Relaxed structures: Pbam Pb3O4(100) on P21/c Ba3As14(010)

2 cells of Pb3O4(100) on 1 of Ba3As14(010), with [001] along [100]; the film is strained by +1.9% and +0.0% in the plane and −0.4% along its normal. The learned potential PET-MAD placed the film on the substrate, for up to three pairs of terminations. DFT then relaxed up to 6 Å on each side of the interface, with the rest of the substrate held and the rest of the film rigid, and the same atoms of each slab alone.

The interface (56 As, 12 Ba, 56 O and 42 Pb atoms), relaxed in r2SCAN+rVV10:
166
Lattice="6.8782 0 0 -0.0321 10.0673 0 0 0 64.8" pbc="T T F"
As 1.077 8.619 6.611
As 2.746 7.128 7.559
As 1.454 5.113 7.991
As 6.264 8.39 8.235
Ba 1.793 0.874 8.768
As 6.52 6.113 9.156
As 2.905 8.13 9.805
As 6.079 1.896 10.507
As 0.6 8.009 10.458
Ba 3.466 5.042 10.633
As 3.862 1.777 11.348
As 0.4 3.762 11.632
As 0.667 1.395 12.485
Ba 4.742 8.783 12.667
As 5.676 4.774 13.085
As 4.279 2.815 13.522
As 2.549 6.353 13.566
As 6.004 1.319 14.336
As 0.823 7.849 14.381
As 2.221 9.808 14.818
Ba 1.319 3.749 15.235
As 4.092 6.428 15.417
As 3.797 8.79 16.293
As 0.427 6.801 16.554
As 4.18 3.163 17.322
Ba 0 0 17.371
As 2.666 6.904 17.421
As 6.419 3.266 18.189
As 3.049 1.278 18.45
As 2.754 3.639 19.325
Ba 5.527 6.318 19.507
As 4.625 0.26 19.925
As 6.023 2.218 20.362
As 0.842 8.748 20.407
As 4.297 3.714 21.177
As 2.567 7.252 21.221
As 1.17 5.293 21.658
Ba 2.104 1.285 22.076
As 6.177 8.673 22.258
As 6.472 6.311 23.134
As 2.964 8.3 23.395
As 6.121 1.871 24.163
Ba 3.423 5.034 24.212
As 0.725 8.197 24.261
As 3.882 1.768 25.029
As 0.374 3.756 25.29
As 0.669 1.394 26.166
Ba 4.742 8.783 26.348
As 5.676 4.774 26.766
As 4.279 2.815 27.203
As 2.549 6.353 27.247
As 6.004 1.319 28.017
As 0.823 7.849 28.062
As 2.221 9.808 28.499
Ba 1.293 3.791 28.886
As 4.083 6.401 29.1
As 3.772 8.757 29.98
As 0.413 6.831 30.247
Ba 6.814 0.012 30.945
As 3.921 2.84 30.941
As 2.65 6.867 31.095
As 6.213 3.293 31.607
As 3.073 1.024 32.416
As 2.566 3.382 32.936
As 4.898 0.328 33.77
As 6.102 2.394 33.833
Ba 0.45 6.159 34.016
As 4.493 4.252 34.161
O 2.262 7.07 35.67
O 3.985 4.176 35.868
O 0.726 4.431 35.936
O 5.933 7.129 35.93
Pb 4.057 8.226 36.514
Pb 0.796 2.192 36.779
Pb 2.357 5.298 37.026
Pb 4.043 1.897 37.078
Pb 0.65 8.341 37.136
Pb 5.849 5.214 37.504
O 5.875 2.758 37.821
O 3.837 6.51 37.946
O 2.434 3.391 38.068
O 0.894 6.416 38.195
O 0.756 1.173 39.259
O 4.117 1.174 39.287
O 5.88 8.473 39.27
O 2.358 8.495 39.375
Pb 0.713 3.349 40.25
Pb 4.099 7.305 40.241
Pb 5.882 0.301 40.333
Pb 2.425 0.29 40.389
Pb 4.146 3.414 40.368
Pb 0.691 7.252 40.492
O 2.424 2.225 41.362
O 5.863 2.225 41.362
O 0.681 9.476 41.466
O 4.12 9.476 41.466
O 0.697 4.447 42.635
O 4.136 4.447 42.635
O 2.409 7.262 42.745
O 5.848 7.262 42.745
Pb 0.706 2.204 43.709
Pb 4.145 2.204 43.709
Pb 2.414 5.334 43.746
Pb 5.853 5.334 43.746
Pb 0.687 8.46 43.794
Pb 4.126 8.46 43.794
O 2.421 3.406 44.753
O 5.86 3.406 44.753
O 0.693 6.226 44.858
O 4.132 6.226 44.858
O 0.709 1.185 46.027
O 4.148 1.185 46.027
O 2.405 8.437 46.132
O 5.844 8.437 46.132
Pb 2.431 0.298 47.139
Pb 5.87 0.298 47.139
Pb 0.7 3.425 47.097
Pb 4.139 3.425 47.097
Pb 0.688 7.239 47.18
Pb 4.127 7.239 47.18
O 2.424 2.225 48.146
O 5.863 2.225 48.146
O 0.681 9.476 48.25
O 4.12 9.476 48.25
O 0.697 4.447 49.419
O 4.136 4.447 49.419
O 2.409 7.262 49.528
O 5.848 7.262 49.528
Pb 0.706 2.204 50.492
Pb 4.145 2.204 50.492
Pb 2.414 5.334 50.53
Pb 5.853 5.334 50.53
Pb 0.687 8.46 50.578
Pb 4.126 8.46 50.578
O 2.421 3.406 51.536
O 5.86 3.406 51.536
O 0.693 6.226 51.641
O 4.132 6.226 51.641
O 0.709 1.185 52.81
O 4.148 1.185 52.81
O 2.405 8.437 52.916
O 5.844 8.437 52.916
Pb 2.43 0.303 53.92
Pb 5.869 0.303 53.92
Pb 0.702 3.436 53.907
Pb 4.141 3.436 53.907
Pb 0.684 7.229 53.931
Pb 4.123 7.229 53.931
O 2.425 2.219 54.936
O 5.864 2.219 54.936
O 0.68 9.47 55.03
O 4.119 9.47 55.03
O 0.693 4.437 56.201
O 4.132 4.437 56.201
O 2.405 7.359 56.255
O 5.844 7.359 56.255
Pb 0.689 2.394 57.311
Pb 4.128 2.394 57.311
Pb 0.684 8.473 57.261
Pb 4.123 8.473 57.261
Pb 2.408 5.405 57.367
Pb 5.847 5.405 57.367
O 2.41 3.477 58.269
O 5.849 3.477 58.269
O 0.686 6.36 58.28
O 4.126 6.36 58.28

The strained slab of Pbam Pb3O4(100) alone (56 O and 42 Pb atoms), relaxed in r2SCAN+rVV10:
98
Lattice="6.8782 0 0 -0.0321 10.0673 0 0 0 35.84" pbc="T T F"
O 0.658 4.369 6.782
O 4.098 4.369 6.781
O 2.377 7.228 6.807
O 5.815 7.228 6.807
Pb 2.377 5.311 7.716
Pb 5.816 5.311 7.716
Pb 0.659 2.261 7.77
Pb 4.098 2.262 7.771
Pb 0.658 8.312 7.774
Pb 4.098 8.313 7.774
O 2.378 3.356 8.801
O 5.818 3.356 8.801
O 0.655 6.28 8.883
O 4.094 6.281 8.882
O 0.664 1.245 10.035
O 4.103 1.245 10.035
O 2.358 8.487 10.134
O 5.798 8.487 10.134
Pb 2.387 0.34 11.135
Pb 5.825 0.34 11.135
Pb 0.661 3.466 11.116
Pb 4.101 3.466 11.116
Pb 0.639 7.287 11.184
Pb 4.078 7.287 11.184
O 2.38 2.271 12.144
O 5.819 2.271 12.144
O 0.638 9.521 12.248
O 4.077 9.521 12.248
O 0.654 4.492 13.417
O 4.093 4.492 13.417
O 2.366 7.307 13.527
O 5.805 7.307 13.527
Pb 0.662 2.249 14.491
Pb 4.102 2.249 14.491
Pb 2.371 5.379 14.528
Pb 5.81 5.379 14.528
Pb 0.644 8.505 14.576
Pb 4.083 8.505 14.576
O 2.378 3.451 15.535
O 5.817 3.451 15.535
O 0.649 6.271 15.64
O 4.088 6.271 15.64
O 0.666 1.23 16.809
O 4.105 1.23 16.809
O 2.361 8.482 16.914
O 5.8 8.482 16.914
Pb 2.388 0.344 17.922
Pb 5.827 0.344 17.922
Pb 0.657 3.47 17.88
Pb 4.096 3.47 17.88
Pb 0.644 7.284 17.962
Pb 4.083 7.284 17.962
O 2.38 2.271 18.928
O 5.819 2.271 18.928
O 0.638 9.521 19.032
O 4.077 9.521 19.032
O 0.654 4.492 20.201
O 4.093 4.492 20.201
O 2.366 7.307 20.31
O 5.805 7.307 20.31
Pb 0.662 2.249 21.274
Pb 4.102 2.249 21.274
Pb 2.371 5.379 21.312
Pb 5.81 5.379 21.312
Pb 0.644 8.505 21.36
Pb 4.083 8.505 21.36
O 2.378 3.451 22.319
O 5.817 3.451 22.319
O 0.649 6.271 22.423
O 4.088 6.271 22.423
O 0.666 1.23 23.592
O 4.105 1.23 23.592
O 2.361 8.482 23.698
O 5.8 8.482 23.698
Pb 2.387 0.348 24.702
Pb 5.826 0.348 24.702
Pb 0.659 3.481 24.689
Pb 4.098 3.481 24.689
Pb 0.641 7.274 24.713
Pb 4.08 7.274 24.713
O 2.381 2.264 25.718
O 5.821 2.264 25.718
O 0.637 9.515 25.812
O 4.076 9.515 25.812
O 0.649 4.483 26.983
O 4.089 4.483 26.983
O 2.362 7.404 27.037
O 5.801 7.404 27.037
Pb 0.641 8.518 28.043
Pb 4.08 8.518 28.043
Pb 0.646 2.439 28.093
Pb 4.085 2.439 28.093
Pb 2.364 5.45 28.149
Pb 5.803 5.45 28.149
O 2.367 3.522 29.051
O 5.806 3.522 29.051
O 0.643 6.405 29.062
O 4.082 6.405 29.062
